Relaxed structures: Fm-3m HfC(100) on C2/m Lu2Si2O7(010)

6 cells of HfC(100) on 2 of Lu2Si2O7(010), with [03-1] along [101]; the film is strained by +0.3% and −4.7% in the plane and +0.8% along its normal. The learned potential PET-MAD placed the film on the substrate, for up to three pairs of terminations. DFT then relaxed up to 6 Å on each side of the interface, with the rest of the substrate held and the rest of the film rigid, and the same atoms of each slab alone.

The interface (30 C, 30 Hf, 20 Lu, 70 O and 20 Si atoms), relaxed in r2SCAN+rVV10:
170
Lattice="3.2907 6.5516 0 -6.1081 6.5516 0 0 0 46.08" pbc="T T F"
O 0.819 1.763 6.97
Lu -0.708 3.27 6.964
O -2.22 4.79 6.969
O -0.59 8.315 6.97
Lu -2.116 9.822 6.964
O -3.628 11.341 6.969
Si -3.011 5.116 8.328
Si 1.688 5.116 8.328
Si -4.504 7.983 8.331
Si 0.195 7.983 8.331
O -3.758 6.55 8.353
O 0.942 6.55 8.353
O -1.823 2.465 8.496
O 0.416 4.083 8.491
O -3.231 9.016 8.496
O -0.993 10.634 8.491
O 0.686 1.53 9.697
O -2.095 5.016 9.697
O -0.722 8.082 9.697
O -3.503 11.568 9.697
Lu -0.701 3.276 10.178
Lu -2.11 9.828 10.178
Lu -1.41 6.551 11.085
Lu 3.289 6.551 11.085
O -1.407 1.712 11.503
O -0.002 4.839 11.503
O -2.816 8.264 11.503
O -1.411 11.391 11.503
O -3.054 3.276 12.838
O 1.645 3.276 12.838
Si -3.782 4.728 12.838
Si 0.917 4.728 12.838
O -2.574 5.811 12.838
O 2.125 5.811 12.838
O -4.942 7.293 12.838
O -0.243 7.293 12.838
Si -3.735 8.375 12.838
Si 0.964 8.375 12.838
O -1.399 1.722 14.177
O -0.01 4.83 14.177
O -2.808 8.273 14.177
O -1.418 11.382 14.177
Lu 0 0 14.521
Lu -1.409 6.552 14.521
Lu -0.704 3.276 15.521
Lu -2.113 9.827 15.521
O 0.695 1.554 15.866
O -2.103 4.997 15.866
O -0.714 8.106 15.866
O -3.512 11.549 15.866
O -1.87 2.535 17.205
O 0.461 4.017 17.205
Si -3.031 5.099 17.205
Si 1.669 5.099 17.205
O -3.758 6.552 17.205
O 0.941 6.552 17.205
Si -4.486 8.004 17.205
Si 0.213 8.004 17.205
O -3.279 9.086 17.205
O -0.948 10.568 17.205
O 0.695 1.554 18.544
O -2.103 4.997 18.544
O -0.714 8.106 18.544
O -3.512 11.549 18.544
Lu -0.704 3.276 18.889
Lu -2.113 9.827 18.889
Lu 0 0 19.889
Lu -1.409 6.552 19.889
O -1.399 1.722 20.234
O -0.01 4.83 20.234
O -2.808 8.273 20.234
O -1.418 11.382 20.234
O -3.054 3.276 21.573
O 1.645 3.276 21.573
Si -3.782 4.728 21.573
Si 0.917 4.728 21.573
O -2.574 5.811 21.573
O 2.125 5.811 21.573
O -4.942 7.293 21.573
O -0.243 7.293 21.573
Si -3.735 8.375 21.573
Si 0.964 8.375 21.573
O -1.403 1.672 22.894
O -0.037 4.81 22.895
O -2.781 8.293 22.896
O -1.415 11.431 22.894
Lu 0 0 23.279
Lu -1.409 6.552 23.305
Lu -0.826 3.234 24.205
Lu -1.994 9.87 24.205
O -2.1 4.924 24.642
O -0.719 8.181 24.641
O 0.609 1.41 24.776
O -3.429 11.694 24.777
O 0.455 3.995 25.635
O -3.275 9.109 25.637
Si 1.532 5.164 25.931
Si -4.353 7.94 25.932
O 0.665 6.513 25.973
O -3.486 6.591 25.974
O -1.884 2.401 26.056
Si -2.877 5.089 26.095
Si 0.056 8.015 26.095
O -0.936 10.703 26.055
Lu -0.424 3.221 27.363
O 2.054 4.784 27.43
O -1.87 4.863 27.356
O -0.951 8.242 27.355
O -4.877 8.319 27.429
Lu -2.396 9.884 27.363
C 0.019 3.285 29.679
Hf 1.704 4.949 29.685
Hf -4.529 8.154 29.685
C -2.844 9.818 29.68
Hf -1.506 4.95 29.754
C 0.175 6.536 29.791
C -3.001 6.567 29.791
C 3.287 6.552 29.804
Hf -1.32 8.153 29.755
C 0.232 9.828 29.814
Hf -4.568 4.939 29.958
Hf 1.742 8.164 29.958
Hf 0.09 3.294 32.113
C -1.452 4.92 32.093
C 1.68 4.895 32.075
Hf 0.143 6.524 32.129
Hf -2.969 6.579 32.129
C -4.506 8.208 32.075
C -1.374 8.184 32.093
C 1.761 8.189 32.105
Hf -2.916 9.81 32.113
C -1.296 11.466 32.106
Hf 3.286 6.552 32.152
Hf 0.232 9.828 32.155
C 0.075 3.276 34.446
Hf -1.452 4.914 34.446
Hf 1.681 4.914 34.446
C -2.979 6.552 34.446
C 0.154 6.552 34.446
C 3.286 6.552 34.446
Hf -4.506 8.19 34.446
Hf -1.373 8.19 34.446
Hf 1.759 8.19 34.446
C -2.9 9.827 34.446
C 0.232 9.828 34.446
Hf -1.295 11.465 34.446
Hf 0.076 3.277 36.736
Hf -2.978 6.552 36.736
Hf 0.155 6.552 36.736
Hf 3.288 6.552 36.736
Hf -2.9 9.828 36.736
Hf 0.233 9.828 36.736
C -1.455 4.911 36.797
C 1.678 4.911 36.797
C -4.509 8.187 36.797
C -1.376 8.187 36.797
C 1.756 8.187 36.797
C -1.298 11.463 36.797
Hf -1.453 4.913 39.015
Hf 1.68 4.913 39.015
Hf -4.507 8.188 39.015
Hf -1.374 8.188 39.015
Hf 1.759 8.188 39.015
Hf -1.295 11.464 39.015
C 0.073 3.273 39.104
C -2.981 6.548 39.104
C 0.152 6.548 39.104
C 3.284 6.548 39.104
C -2.902 9.824 39.104
C 0.23 9.824 39.104

The strained slab of Fm-3m HfC(100) alone (30 C and 30 Hf atoms), relaxed in r2SCAN+rVV10:
60
Lattice="3.2907 6.5516 0 -6.1081 6.5516 0 0 0 22.4" pbc="T T F"
C 0.073 3.277 6.514
C -2.982 6.553 6.513
C 0.151 6.553 6.513
C 3.284 6.552 6.514
C -2.903 9.828 6.514
C 0.23 9.828 6.514
Hf -1.453 4.915 6.61
Hf 1.679 4.915 6.61
Hf -4.508 8.191 6.61
Hf -1.375 8.191 6.61
Hf 1.758 8.191 6.61
Hf -1.296 11.466 6.61
C -1.454 4.915 8.845
C 1.679 4.915 8.845
C -4.508 8.191 8.845
C -1.375 8.191 8.845
C 1.758 8.191 8.845
C -1.296 11.466 8.845
Hf 0.073 3.277 8.896
Hf -2.981 6.553 8.896
Hf 0.152 6.553 8.896
Hf 3.285 6.553 8.896
Hf -2.902 9.829 8.896
Hf 0.231 9.829 8.896
C 0.073 3.277 11.2
Hf -1.453 4.915 11.2
Hf 1.679 4.915 11.2
C -2.981 6.553 11.2
C 0.152 6.553 11.2
C 3.285 6.553 11.2
Hf -4.508 8.191 11.2
Hf -1.375 8.191 11.2
Hf 1.758 8.191 11.2
C -2.902 9.829 11.2
C 0.231 9.829 11.2
Hf -1.296 11.467 11.2
Hf 0.075 3.278 13.49
Hf -2.979 6.554 13.49
Hf 0.154 6.554 13.49
Hf 3.286 6.554 13.49
Hf -2.901 9.83 13.49
Hf 0.232 9.83 13.49
C -1.456 4.913 13.551
C 1.677 4.913 13.551
C -4.51 8.188 13.551
C -1.377 8.188 13.551
C 1.755 8.188 13.551
C -1.299 11.464 13.551
Hf -1.454 4.914 15.769
Hf 1.679 4.914 15.769
Hf -4.508 8.19 15.769
Hf -1.375 8.19 15.769
Hf 1.758 8.19 15.769
Hf -1.297 11.466 15.769
C 0.072 3.274 15.857
C -2.983 6.55 15.857
C 0.15 6.55 15.857
C 3.283 6.55 15.857
C -2.904 9.826 15.857
C 0.229 9.826 15.857
